Relaxed structures: Ba0.5Pb0.5SnO3/Sr0.5Pb0.5HfO3 on KTa0.75Nb0.25O3(001)

Each layer is strained to the substrate's lattice, and an alloy is one ordered cell. In a superlattice, the layers' middles were held while the interfaces relaxed.

A superlattice of the two layers (Ba5Hf13O72Pb12Sn11Sr7), relaxed in r2SCAN:
120
Lattice="5.645 0 0 0 5.645 0 0 -0.1919 50.5556" pbc="T T T"
O 3.982 1.145 -0.002
O 1.159 1.652 0.012
O 4.499 3.992 0.015
Ba 2.835 0.013 2.098
Pb 0.059 2.924 2.143
O 2.715 2.871 2.115
O 0.054 5.471 2.113
O 4.465 1.63 4.14
Sn -0.001 -0.014 4.22
O 1.631 1.176 4.226
Sn 2.818 2.812 4.218
O 4.012 4.441 4.209
O 1.169 3.98 4.302
O 5.591 0.092 6.331
Pb 5.547 2.721 6.336
O 2.976 2.773 6.331
Ba 2.804 5.615 6.329
Sn 0 -0.028 8.444
O 1.176 1.619 8.399
Sn 2.822 2.794 8.444
O 1.631 4.424 8.412
O 4.014 1.164 8.475
O 4.469 3.969 8.488
O 0.053 -0.036 10.555
Ba 2.837 -0.036 10.555
Pb 0.1 2.787 10.555
O 2.663 2.787 10.555
O 4.469 1.605 12.621
O 4.014 4.41 12.634
Sn 0 -0.043 12.666
O 1.631 1.15 12.697
Sn 2.822 2.78 12.666
O 1.176 3.955 12.71
Ba 2.808 -0.05 14.777
O 5.592 -0.05 14.777
O 2.982 2.773 14.777
Pb 5.545 2.773 14.777
Sn 0.004 -0.056 16.891
O 4.019 1.135 16.939
O 1.183 1.584 16.859
Sn 2.824 2.765 16.894
O 4.472 3.939 16.918
O 1.637 4.396 16.853
Ba 2.842 -0.055 19.025
Pb 0.1 2.837 18.991
O 2.664 2.791 19.014
O 0.058 5.462 19.013
O 4.505 1.61 20.99
Sn 0 -0.067 21.128
Sn 2.831 2.749 21.13
O 1.683 1.071 21.21
O 1.161 3.91 21.198
O 3.964 4.435 21.182
Sr 2.831 -0.073 23.213
O 5.546 0.031 23.207
O 2.957 2.664 23.207
Pb 5.587 2.685 23.187
O 1.75 4.487 25.214
Hf 5.644 -0.088 25.31
O 1.089 1.645 25.287
Hf 2.819 2.734 25.309
O 4.545 3.833 25.335
O 3.893 0.985 25.412
Sr 2.804 -0.098 27.42
Pb 0.054 2.771 27.403
O 2.68 2.785 27.411
O 0.109 5.467 27.411
O 4.537 1.617 29.409
Hf 5.638 -0.104 29.521
Hf 2.819 2.723 29.519
O 3.886 4.473 29.474
O 1.742 0.974 29.565
O 1.095 3.82 29.632
Sr 2.827 -0.106 31.624
O 5.52 -0.079 31.626
O 2.978 2.688 31.626
Pb 5.576 2.69 31.625
O 1.1 1.601 33.642
Hf 0 -0.122 33.734
Hf 2.822 2.7 33.734
O 1.75 4.449 33.656
O 3.895 0.952 33.812
O 4.545 3.8 33.826
O 0.133 -0.131 35.837
Sr 2.809 -0.131 35.837
Pb 0.066 2.692 35.837
O 2.659 2.692 35.837
O 4.545 1.584 37.847
Hf 0 -0.14 37.939
Hf 2.822 2.683 37.939
O 3.895 4.432 37.861
O 1.75 0.934 38.017
O 1.1 3.782 38.031
Sr 2.836 -0.148 40.042
O 5.512 -0.148 40.042
O 2.986 2.674 40.042
Pb 5.579 2.674 40.042
Hf 0.003 -0.159 42.144
O 1.109 1.56 42.076
Hf 2.827 2.666 42.144
O 1.754 4.414 42.058
O 3.899 0.916 42.231
O 4.557 3.756 42.211
Pb 0.067 2.689 44.248
O 2.684 2.706 44.246
O 0.114 5.411 44.25
Sr 2.821 5.469 44.248
O 4.555 1.549 46.247
Hf 2.825 2.645 46.349
O 3.9 4.395 46.323
Hf 0.01 5.468 46.35
O 1.765 0.887 46.367
O 1.097 3.735 46.462
Sr 2.837 -0.179 48.439
O 5.569 -0.08 48.443
O 2.936 2.579 48.446
Pb 5.591 2.582 48.465
O 1.673 4.318 50.402
Sn 0.004 -0.188 50.532
Hf 2.825 2.635 50.541
